Relaxed structures: Pmmn TaNi3(010) on Fm-3m HfO2(111)

4 cells of TaNi3(010) on 7 of HfO2(111), with [20-1] along [2-31]; the film is strained by +4.9% and −2.8% in the plane and −0.5% along its normal. The learned potential PET-MAD placed the film on the substrate, for up to three pairs of terminations. DFT then relaxed up to 6 Å on each side of the interface, with the rest of the substrate held and the rest of the film rigid, and the same atoms of each slab alone.

The strained slab of Pmmn TaNi3(010) alone (60 Ni and 20 Ta atoms), relaxed in r2SCAN+rVV10:
80
Lattice="-1.7812 9.2553 0 -7.1247 -6.1702 0 0 0 25.6" pbc="T T F"
Ni -3.349 -1.968 7.231
Ni -7.802 -0.426 7.231
Ni -2.013 1.888 7.231
Ni -6.466 3.43 7.231
Ta -7.116 -2.823 7.414
Ta -1.328 -0.509 7.414
Ta -5.78 1.033 7.414
Ta -4.445 4.89 7.414
Ni -4.817 -3.619 8.43
Ni -3.481 0.237 8.43
Ni -7.934 1.779 8.43
Ni -2.145 4.093 8.43
Ni -6.791 -5.095 8.477
Ni -5.455 -1.239 8.477
Ni -4.12 2.618 8.477
Ni -2.784 6.474 8.477
Ta -3.204 -2.019 9.671
Ta -7.657 -0.476 9.671
Ta -1.868 1.838 9.671
Ta -6.321 3.38 9.671
Ni -6.847 -2.916 9.753
Ni -1.058 -0.603 9.753
Ni -5.511 0.94 9.753
Ni -4.175 4.797 9.753
Ni -6.795 -5.094 10.98
Ni -4.766 -3.637 10.991
Ni -5.459 -1.237 10.98
Ni -3.43 0.22 10.991
Ni -7.883 1.762 10.991
Ni -4.123 2.619 10.98
Ni -2.094 4.076 10.991
Ni -2.787 6.476 10.98
Ta -7.048 -2.846 12.245
Ni -3.372 -1.96 12.224
Ta -1.259 -0.532 12.245
Ni -7.825 -0.418 12.224
Ta -5.713 1.011 12.245
Ni -2.036 1.896 12.224
Ni -6.489 3.439 12.224
Ta -4.377 4.867 12.245
Ni -6.799 -5.09 13.499
Ni -4.763 -3.639 13.467
Ni -5.463 -1.234 13.499
Ni -3.427 0.217 13.467
Ni -7.88 1.76 13.467
Ni -4.127 2.623 13.499
Ni -2.091 4.074 13.467
Ni -2.792 6.479 13.499
Ni -6.85 -2.914 14.724
Ni -1.061 -0.6 14.724
Ni -5.514 0.942 14.724
Ni -4.178 4.799 14.724
Ta -3.201 -2.02 14.769
Ta -7.654 -0.477 14.769
Ta -1.865 1.836 14.769
Ta -6.318 3.379 14.769
Ni -6.803 -5.09 15.92
Ni -5.467 -1.234 15.92
Ni -4.131 2.623 15.92
Ni -2.795 6.479 15.92
Ni -4.767 -3.636 15.971
Ni -3.431 0.22 15.971
Ni -7.884 1.763 15.971
Ni -2.095 4.077 15.971
Ta -7.044 -2.847 17.208
Ta -1.256 -0.533 17.208
Ta -5.709 1.01 17.208
Ta -4.373 4.866 17.208
Ni -3.373 -1.96 17.321
Ni -7.826 -0.417 17.321
Ni -2.037 1.897 17.321
Ni -6.49 3.439 17.321
Ni -6.836 -5.078 18.321
Ni -4.847 -3.608 18.343
Ni -5.5 -1.222 18.321
Ni -3.511 0.248 18.343
Ni -7.964 1.791 18.343
Ni -4.164 2.634 18.321
Ni -2.175 4.104 18.343
Ni -2.828 6.491 18.321

The interface (49 Hf, 60 Ni, 98 O and 20 Ta atoms), relaxed in r2SCAN+rVV10:
227
Lattice="-1.7812 9.2553 0 -7.1247 -6.1702 0 0 0 46.08" pbc="T T F"
O -7.123 -4.114 7.095
O -5.342 -1.029 7.095
O -1.779 -1.029 7.095
O -7.123 2.056 7.095
O -3.56 2.056 7.095
O -5.342 5.142 7.095
O -1.779 5.141 7.095
Hf -5.346 -3.091 7.894
Hf -7.128 -0.006 7.894
Hf -3.565 -0.006 7.894
Hf -5.346 3.079 7.894
Hf -1.784 3.079 7.894
Hf -3.565 6.164 7.894
Hf -1.784 9.249 7.894
O -7.124 -2.058 8.626
O -3.561 -2.058 8.626
O -5.343 1.027 8.626
O -1.78 1.027 8.626
O -7.124 4.112 8.626
O -3.561 4.112 8.626
O -1.78 7.197 8.626
O -5.343 -3.087 10.028
O -7.125 -0.002 10.028
O -3.562 -0.002 10.028
O -5.343 3.083 10.028
O -1.781 3.083 10.028
O -3.562 6.168 10.028
O -1.781 9.254 10.028
Hf -7.131 -2.059 10.77
Hf -3.568 -2.059 10.77
Hf -5.35 1.026 10.77
Hf -1.787 1.026 10.77
Hf -7.131 4.111 10.77
Hf -3.568 4.111 10.77
Hf -1.787 7.197 10.77
O -7.125 -4.115 11.498
O -5.344 -1.03 11.498
O -1.781 -1.03 11.498
O -7.125 2.055 11.498
O -3.563 2.055 11.498
O -5.344 5.14 11.498
O -1.782 5.14 11.498
O -7.125 -2.057 12.965
O -3.562 -2.057 12.965
O -5.343 1.028 12.965
O -1.781 1.028 12.965
O -7.125 4.114 12.965
O -3.562 4.114 12.965
O -1.781 7.199 12.965
Hf -7.125 -4.114 13.692
Hf -5.343 -1.028 13.692
Hf -1.781 -1.028 13.692
Hf -7.125 2.057 13.692
Hf -3.562 2.057 13.692
Hf -5.343 5.142 13.692
Hf -1.781 5.142 13.692
O -5.343 -3.085 14.419
O -7.125 0 14.419
O -3.562 0 14.419
O 0 0 14.419
O -5.343 3.085 14.419
O -1.781 3.085 14.419
O -3.562 6.17 14.419
O -7.125 -4.114 15.874
O -5.343 -1.028 15.874
O -1.781 -1.028 15.874
O -7.125 2.057 15.874
O -3.562 2.057 15.874
O -5.343 5.142 15.874
O -1.781 5.142 15.874
Hf -5.343 -3.085 16.601
Hf -7.125 0 16.601
Hf -3.562 0 16.601
Hf 0 0 16.601
Hf -5.343 3.085 16.601
Hf -1.781 3.085 16.601
Hf -3.562 6.17 16.601
O -7.125 -2.057 17.328
O -3.562 -2.057 17.328
O -5.343 1.028 17.328
O -1.781 1.028 17.328
O -7.125 4.114 17.328
O -3.562 4.114 17.328
O -1.781 7.199 17.328
O -5.343 -3.085 18.782
O -7.125 0 18.782
O -3.562 0 18.782
O 0 0 18.782
O -5.343 3.085 18.782
O -1.781 3.085 18.782
O -3.562 6.17 18.782
Hf -7.125 -2.057 19.509
Hf -3.562 -2.057 19.509
Hf -5.343 1.028 19.509
Hf -1.781 1.028 19.509
Hf -7.125 4.114 19.509
Hf -3.562 4.114 19.509
Hf -1.781 7.199 19.509
O -7.125 -4.114 20.237
O -5.343 -1.028 20.237
O -1.781 -1.028 20.237
O -7.125 2.057 20.237
O -3.562 2.057 20.237
O -5.343 5.142 20.237
O -1.781 5.142 20.237
O -7.079 -2.022 21.703
O -5.369 0.999 21.698
O -1.776 0.978 21.685
O -7.099 4.106 21.684
O -3.604 4.135 21.687
O -1.795 7.215 21.695
O -3.561 -2.042 21.759
Hf -7.143 -4.1 22.432
Hf -5.361 -1.013 22.431
Hf -1.757 -1.026 22.417
Hf -7.125 2.049 22.429
Hf -3.532 2.092 22.429
Hf -5.356 5.124 22.424
Hf -1.782 5.109 22.446
O -1.779 3.077 22.996
O -7.088 -6.136 23.165
O -5.362 -3.134 23.189
O -7.191 0.017 23.215
O -3.558 0.091 23.202
O -5.342 3.04 23.166
O -3.522 6.132 23.2
O -5.343 -1.032 24.535
O -1.77 -1.038 24.539
O -7.221 -4.054 24.625
O -7.107 2.086 24.634
O -5.335 5.08 24.584
O -3.511 2.222 24.659
O -1.782 4.994 24.669
Hf -5.345 -3.114 25.318
Hf -3.561 -0.008 25.269
Hf -5.361 3.068 25.313
Hf -3.551 6.143 25.312
Hf -1.8 9.218 25.308
Hf -7.112 -0.04 25.38
Hf -1.743 3.059 25.531
O -3.542 -2.042 25.952
O -5.293 1.014 26.005
O -1.792 7.165 25.996
O -1.83 0.933 26.055
O -7.223 4.169 26.103
O -6.945 -2.018 26.17
O -3.69 4.237 26.298
Ni -6.54 -5.231 27.759
Ni -3.341 -2.148 27.834
Ni -5.87 -1.663 27.8
Ni -5.874 0.89 27.82
Ni -8.407 1.449 27.797
Ni -2.019 1.456 27.849
Ni -2.461 3.955 27.914
Ni -4.767 4.557 27.892
Ni -4.935 -3.644 28.939
Ni -7.69 -0.566 28.938
Ni -1.362 -0.548 28.925
Ni -4.074 2.446 28.943
Ta -7.494 -3.12 29.033
Ta -3.896 -0.058 29.083
Ta -6.54 3.027 29.072
Ta -3.038 6.189 29.076
Ni -6.852 -5.288 30.242
Ni -5.736 -1.619 30.217
Ni -8.392 1.485 30.222
Ni -2.158 1.488 30.239
Ni -3.313 -2.216 30.293
Ni -5.977 0.853 30.278
Ni -2.407 3.965 30.313
Ni -4.831 4.553 30.266
Ta -5.115 -3.789 31.455
Ni -7.619 -3.262 31.508
Ta -7.786 -0.703 31.465
Ta -1.547 -0.69 31.456
Ni -4.08 -0.187 31.521
Ta -4.231 2.38 31.466
Ni -6.753 2.899 31.515
Ni -3.171 6.007 31.519
Ni -6.866 -5.303 32.73
Ni -3.3 -2.216 32.742
Ni -5.978 0.864 32.741
Ni -2.407 3.955 32.747
Ni -5.742 -1.633 32.755
Ni -8.415 1.458 32.755
Ni -2.175 1.461 32.759
Ni -4.847 4.54 32.767
Ni -4.958 -3.656 33.999
Ta -7.479 -3.14 34
Ni -7.63 -0.571 33.999
Ni -1.395 -0.571 33.999
Ta -3.916 -0.055 34
Ni -4.067 2.514 33.999
Ta -6.588 3.03 34
Ta -3.026 6.115 34
Ni -5.727 -1.624 35.232
Ni -8.399 1.461 35.232
Ni -2.165 1.461 35.232
Ni -4.837 4.546 35.232
Ni -6.855 -5.301 35.268
Ni -3.293 -2.215 35.268
Ni -5.965 0.87 35.268
Ni -2.402 3.955 35.268
Ta -5.098 -3.78 36.543
Ni -7.63 -3.272 36.495
Ta -7.77 -0.695 36.543
Ta -1.536 -0.695 36.543
Ni -4.068 -0.187 36.495
Ta -4.208 2.391 36.543
Ni -6.739 2.898 36.495
Ni -3.177 5.984 36.495
Ni -6.861 -5.306 37.773
Ni -3.298 -2.221 37.773
Ni -5.703 -1.604 37.828
Ni -5.97 0.864 37.773
Ni -8.375 1.481 37.828
Ni -2.141 1.481 37.828
Ni -2.408 3.949 37.773
Ni -4.812 4.566 37.828
Ta -7.436 -3.104 38.848
Ta -3.874 -0.019 38.848
Ta -6.545 3.066 38.848
Ta -2.983 6.151 38.848
Ni -4.998 -3.692 38.979
Ni -7.67 -0.608 38.979
Ni -1.436 -0.608 38.979
Ni -4.108 2.478 38.979

The strained slab of Pmmn TaNi3(010) alone (60 Ni and 20 Ta atoms), relaxed in r2SCAN+rVV10:
80
Lattice="-1.7812 9.2553 0 -7.1247 -6.1702 0 0 0 25.6" pbc="T T F"
Ni -5.657 -1.549 7.249
Ni -8.33 1.535 7.249
Ni -2.096 1.535 7.249
Ni -4.768 4.619 7.249
Ni -6.843 -5.279 7.299
Ni -3.28 -2.195 7.299
Ni -5.953 0.891 7.299
Ni -2.39 3.976 7.299
Ni -4.983 -3.664 8.235
Ni -7.654 -0.579 8.235
Ni -1.42 -0.579 8.236
Ni -4.092 2.506 8.236
Ta -7.456 -3.105 8.391
Ta -3.894 -0.02 8.391
Ta -6.566 3.065 8.391
Ta -3.003 6.15 8.391
Ni -5.723 -1.613 9.62
Ni -8.395 1.472 9.619
Ni -2.16 1.472 9.619
Ni -4.832 4.557 9.619
Ni -6.87 -5.308 9.687
Ni -3.307 -2.223 9.687
Ni -5.979 0.862 9.687
Ni -2.417 3.947 9.687
Ta -5.12 -3.796 10.819
Ta -7.792 -0.711 10.819
Ta -1.558 -0.711 10.819
Ta -4.23 2.374 10.819
Ni -7.628 -3.266 10.878
Ni -4.066 -0.181 10.878
Ni -6.738 2.904 10.878
Ni -3.175 5.989 10.878
Ni -6.864 -5.308 12.112
Ni -3.302 -2.223 12.112
Ni -5.741 -1.636 12.121
Ni -5.973 0.862 12.112
Ni -8.413 1.449 12.121
Ni -2.179 1.449 12.121
Ni -2.411 3.947 12.112
Ni -4.851 4.535 12.121
Ni -4.958 -3.66 13.363
Ta -7.479 -3.144 13.364
Ni -7.63 -0.575 13.363
Ni -1.396 -0.575 13.363
Ta -3.917 -0.059 13.364
Ni -4.068 2.51 13.363
Ta -6.588 3.026 13.364
Ta -3.026 6.111 13.364
Ni -6.856 -5.304 14.631
Ni -3.293 -2.219 14.631
Ni -5.728 -1.628 14.595
Ni -5.965 0.866 14.631
Ni -8.399 1.457 14.595
Ni -2.165 1.457 14.595
Ni -2.403 3.951 14.631
Ni -4.837 4.542 14.595
Ta -5.099 -3.784 15.907
Ni -7.63 -3.276 15.858
Ta -7.77 -0.698 15.907
Ta -1.536 -0.698 15.907
Ni -4.068 -0.19 15.858
Ta -4.208 2.387 15.907
Ni -6.74 2.895 15.858
Ni -3.178 5.98 15.858
Ni -6.861 -5.31 17.136
Ni -3.299 -2.225 17.136
Ni -5.971 0.86 17.136
Ni -2.408 3.946 17.136
Ni -5.703 -1.607 17.191
Ni -8.375 1.478 17.191
Ni -2.141 1.478 17.191
Ni -4.813 4.563 17.191
Ta -7.436 -3.108 18.211
Ta -3.874 -0.023 18.211
Ta -6.546 3.062 18.211
Ta -2.983 6.147 18.211
Ni -4.998 -3.696 18.343
Ni -7.67 -0.611 18.343
Ni -1.436 -0.611 18.343
Ni -4.108 2.474 18.343

The interface (49 Hf, 60 Ni, 98 O and 20 Ta atoms), relaxed in r2SCAN+rVV10:
227
Lattice="-1.7812 9.2553 0 -7.1247 -6.1702 0 0 0 46.08" pbc="T T F"
O -7.123 -4.114 6.847
O -5.342 -1.029 6.847
O -1.779 -1.029 6.847
O -7.123 2.056 6.847
O -3.56 2.056 6.847
O -5.342 5.142 6.847
O -1.779 5.141 6.847
Hf -5.346 -3.091 7.646
Hf -7.128 -0.006 7.646
Hf -3.565 -0.006 7.646
Hf -5.346 3.079 7.646
Hf -1.784 3.079 7.646
Hf -3.565 6.164 7.646
Hf -1.784 9.249 7.646
O -7.124 -2.058 8.378
O -3.561 -2.058 8.378
O -5.343 1.027 8.378
O -1.78 1.027 8.378
O -7.124 4.112 8.378
O -3.561 4.112 8.378
O -1.78 7.197 8.378
O -5.343 -3.087 9.78
O -7.125 -0.002 9.78
O -3.562 -0.002 9.78
O -5.343 3.083 9.78
O -1.781 3.083 9.78
O -3.562 6.168 9.78
O -1.781 9.254 9.78
Hf -7.131 -2.059 10.522
Hf -3.568 -2.059 10.522
Hf -5.35 1.026 10.522
Hf -1.787 1.026 10.522
Hf -7.131 4.111 10.522
Hf -3.568 4.111 10.522
Hf -1.787 7.197 10.522
O -7.125 -4.115 11.249
O -5.344 -1.03 11.249
O -1.781 -1.03 11.249
O -7.125 2.055 11.249
O -3.563 2.055 11.249
O -5.344 5.14 11.249
O -1.782 5.14 11.249
O -7.125 -2.057 12.717
O -3.562 -2.057 12.717
O -5.343 1.028 12.717
O -1.781 1.028 12.717
O -7.125 4.114 12.717
O -3.562 4.114 12.717
O -1.781 7.199 12.717
Hf -7.125 -4.114 13.444
Hf -5.343 -1.028 13.444
Hf -1.781 -1.028 13.444
Hf -7.125 2.057 13.444
Hf -3.562 2.057 13.444
Hf -5.343 5.142 13.444
Hf -1.781 5.142 13.444
O -5.343 -3.085 14.171
O -7.125 0 14.171
O -3.562 0 14.171
O 0 0 14.171
O -5.343 3.085 14.171
O -1.781 3.085 14.171
O -3.562 6.17 14.171
O -7.125 -4.114 15.626
O -5.343 -1.028 15.626
O -1.781 -1.028 15.626
O -7.125 2.057 15.626
O -3.562 2.057 15.626
O -5.343 5.142 15.626
O -1.781 5.142 15.626
Hf -5.343 -3.085 16.353
Hf -7.125 0 16.353
Hf -3.562 0 16.353
Hf 0 0 16.353
Hf -5.343 3.085 16.353
Hf -1.781 3.085 16.353
Hf -3.562 6.17 16.353
O -7.125 -2.057 17.08
O -3.562 -2.057 17.08
O -5.343 1.028 17.08
O -1.781 1.028 17.08
O -7.125 4.114 17.08
O -3.562 4.114 17.08
O -1.781 7.199 17.08
O -5.343 -3.085 18.534
O -7.125 0 18.534
O -3.562 0 18.534
O 0 0 18.534
O -5.343 3.085 18.534
O -1.781 3.085 18.534
O -3.562 6.17 18.534
Hf -7.125 -2.057 19.261
Hf -3.562 -2.057 19.261
Hf -5.343 1.028 19.261
Hf -1.781 1.028 19.261
Hf -7.125 4.114 19.261
Hf -3.562 4.114 19.261
Hf -1.781 7.199 19.261
O -7.125 -4.114 19.989
O -5.343 -1.028 19.989
O -1.781 -1.028 19.989
O -7.125 2.057 19.989
O -3.562 2.057 19.989
O -5.343 5.142 19.989
O -1.781 5.142 19.989
O -3.57 -2.136 21.428
O -1.67 1.079 21.439
O -3.545 4.131 21.412
O -1.733 7.204 21.421
O -7.119 -2.106 21.475
O -5.492 1.045 21.477
O -7.177 4.112 21.531
Hf -7.148 -4.111 22.163
Hf -5.293 -1.001 22.188
Hf -1.834 -1.014 22.207
Hf -3.589 2.04 22.189
Hf -7.173 2.054 22.175
Hf -5.273 5.149 22.18
Hf -1.795 5.135 22.156
O -3.567 0.042 22.468
O -5.288 3.128 22.885
O -3.462 6.183 22.875
O -5.234 -3.024 23.004
O -7.218 -0.085 23.009
O -1.854 3.082 22.974
O -0.109 -0.091 23.072
O -7.069 -4.043 24.32
O -2.377 -1.187 24.277
O -6.991 2.082 24.313
O -5.22 -0.821 24.38
O -3.695 1.868 24.363
O -5.13 5.096 24.395
O -1.931 5.064 24.565
Hf -5.312 -3.039 25.04
Hf -5.298 3.051 25.03
Hf -7.187 0.006 25.086
Hf -1.722 3.037 25.087
Hf -8.692 3.237 25.149
Hf -3.595 6.324 25.082
Hf -3.672 0.003 25.526
O -1.751 0.856 25.528
O -1.835 7.367 25.543
O -7.021 -2.02 25.733
O -7.03 4.252 25.761
O -3.634 -2.227 26.132
O -5.546 1.188 26.126
O -3.457 3.593 26.243
Ni -4.706 4.802 27.221
Ni -1.84 1.383 27.305
Ni -6.116 -1.472 27.369
Ni -8.483 1.547 27.357
Ta -6.102 0.912 28.107
Ni -7.523 -3.006 28.234
Ta -3.595 -2.185 28.182
Ni -6.411 3.38 28.188
Ta -2.797 3.731 28.224
Ni -2.962 6.264 28.242
Ni -3.728 0.251 28.257
Ta -6.991 -5.406 28.495
Ni -7.993 -0.754 29.309
Ni -5.334 -3.722 29.391
Ni -1.77 -0.8 29.425
Ni -4.499 2.325 29.495
Ni -5.592 -1.298 29.58
Ni -8.261 1.667 29.623
Ni -2.091 1.682 29.61
Ni -4.76 4.822 29.571
Ta -7.435 -2.896 30.704
Ni -6.358 0.705 30.749
Ta -6.542 3.279 30.713
Ta -2.956 6.306 30.711
Ni -3.683 -2.371 30.761
Ta -3.851 0.166 30.773
Ni -0.186 0.659 30.832
Ni -2.826 3.762 30.767
Ni -5.373 -3.827 32.003
Ni -5.598 -1.34 32.005
Ni -8.036 -0.763 31.996
Ni -1.806 -0.781 32.024
Ni -8.257 1.729 32.023
Ni -2.046 1.748 32.029
Ni -4.487 2.342 32.039
Ni -4.715 4.837 32.001
Ta -7.105 -5.35 33.263
Ni -7.256 -2.78 33.262
Ta -3.543 -2.265 33.263
Ni -3.694 0.305 33.262
Ta -6.215 0.82 33.263
Ni -6.365 3.39 33.262
Ta -2.652 3.905 33.263
Ni -2.803 6.475 33.262
Ni -5.364 -3.842 34.514
Ni -5.596 -1.343 34.504
Ni -8.036 -0.757 34.514
Ni -1.802 -0.757 34.514
Ni -8.267 1.742 34.504
Ni -2.033 1.742 34.504
Ni -4.473 2.328 34.514
Ni -4.705 4.827 34.504
Ni -7.252 -5.477 35.746
Ni -3.689 -2.392 35.746
Ni -6.361 0.693 35.746
Ni -2.799 3.778 35.746
Ta -7.406 -2.912 35.819
Ta -3.843 0.174 35.819
Ta -6.515 3.259 35.819
Ta -2.953 6.344 35.819
Ni -5.631 -1.376 36.901
Ni -8.303 1.71 36.901
Ni -2.069 1.71 36.901
Ni -4.74 4.795 36.901
Ni -5.329 -3.812 37.12
Ni -8 -0.727 37.12
Ni -1.766 -0.727 37.12
Ni -4.438 2.358 37.12
Ta -7.07 -5.32 38.166
Ta -3.507 -2.235 38.166
Ta -6.179 0.85 38.166
Ta -2.617 3.935 38.166
Ni -7.316 -2.835 38.371
Ni -3.753 0.251 38.371
Ni -6.425 3.336 38.371
Ni -2.862 6.421 38.371
Ni -5.625 -1.368 39.203
Ni -8.296 1.717 39.203
Ni -2.062 1.717 39.203
Ni -4.734 4.802 39.203

The strained slab of Pmmn TaNi3(010) alone (60 Ni and 20 Ta atoms), relaxed in r2SCAN+rVV10:
80
Lattice="-1.7812 9.2553 0 -7.1247 -6.1702 0 0 0 25.6" pbc="T T F"
Ni -5.516 -1.325 6.878
Ni -8.19 1.762 6.878
Ni -1.956 1.761 6.879
Ni -4.627 4.846 6.878
Ni -7.231 -2.81 7.667
Ni -3.669 0.274 7.667
Ni -6.341 3.359 7.667
Ni -2.778 6.445 7.667
Ta -6.971 -5.281 7.904
Ta -3.407 -2.196 7.904
Ta -6.08 0.888 7.905
Ta -2.518 3.974 7.904
Ni -5.234 -3.779 8.952
Ni -7.906 -0.694 8.953
Ni -1.671 -0.694 8.952
Ni -4.343 2.391 8.952
Ni -5.557 -1.358 9.168
Ni -8.228 1.727 9.168
Ni -1.994 1.727 9.169
Ni -4.666 4.812 9.169
Ta -7.339 -2.896 10.23
Ta -3.777 0.189 10.23
Ta -6.449 3.274 10.23
Ta -2.886 6.36 10.23
Ni -7.177 -5.456 10.327
Ni -3.615 -2.371 10.327
Ni -6.286 0.714 10.327
Ni -2.723 3.8 10.327
Ni -5.289 -3.829 11.551
Ni -5.519 -1.33 11.557
Ni -7.961 -0.744 11.551
Ni -1.727 -0.744 11.551
Ni -8.19 1.755 11.557
Ni -1.956 1.755 11.557
Ni -4.399 2.341 11.551
Ni -4.628 4.84 11.557
Ta -7.021 -5.337 12.804
Ni -7.172 -2.767 12.803
Ta -3.459 -2.252 12.804
Ni -3.61 0.318 12.803
Ta -6.13 0.834 12.804
Ni -6.281 3.403 12.803
Ta -2.568 3.919 12.804
Ni -2.719 6.488 12.803
Ni -5.511 -1.33 14.045
Ni -8.183 1.755 14.045
Ni -1.949 1.755 14.045
Ni -4.621 4.84 14.045
Ni -5.28 -3.829 14.054
Ni -7.952 -0.744 14.054
Ni -1.717 -0.744 14.054
Ni -4.389 2.342 14.054
Ni -7.167 -5.464 15.287
Ni -3.605 -2.379 15.287
Ni -6.277 0.707 15.287
Ni -2.714 3.792 15.287
Ta -7.322 -2.898 15.36
Ta -3.759 0.187 15.36
Ta -6.431 3.272 15.36
Ta -2.869 6.357 15.36
Ni -5.547 -1.362 16.442
Ni -8.219 1.723 16.442
Ni -1.985 1.723 16.442
Ni -4.656 4.808 16.442
Ni -5.244 -3.798 16.66
Ni -7.916 -0.713 16.66
Ni -1.682 -0.713 16.66
Ni -4.354 2.372 16.66
Ta -6.985 -5.307 17.707
Ta -3.423 -2.222 17.707
Ta -6.095 0.863 17.707
Ta -2.533 3.949 17.707
Ni -7.231 -2.821 17.912
Ni -3.669 0.264 17.912
Ni -6.341 3.349 17.912
Ni -2.778 6.434 17.912
Ni -5.54 -1.354 18.744
Ni -8.212 1.731 18.744
Ni -1.978 1.731 18.744
Ni -4.65 4.816 18.744
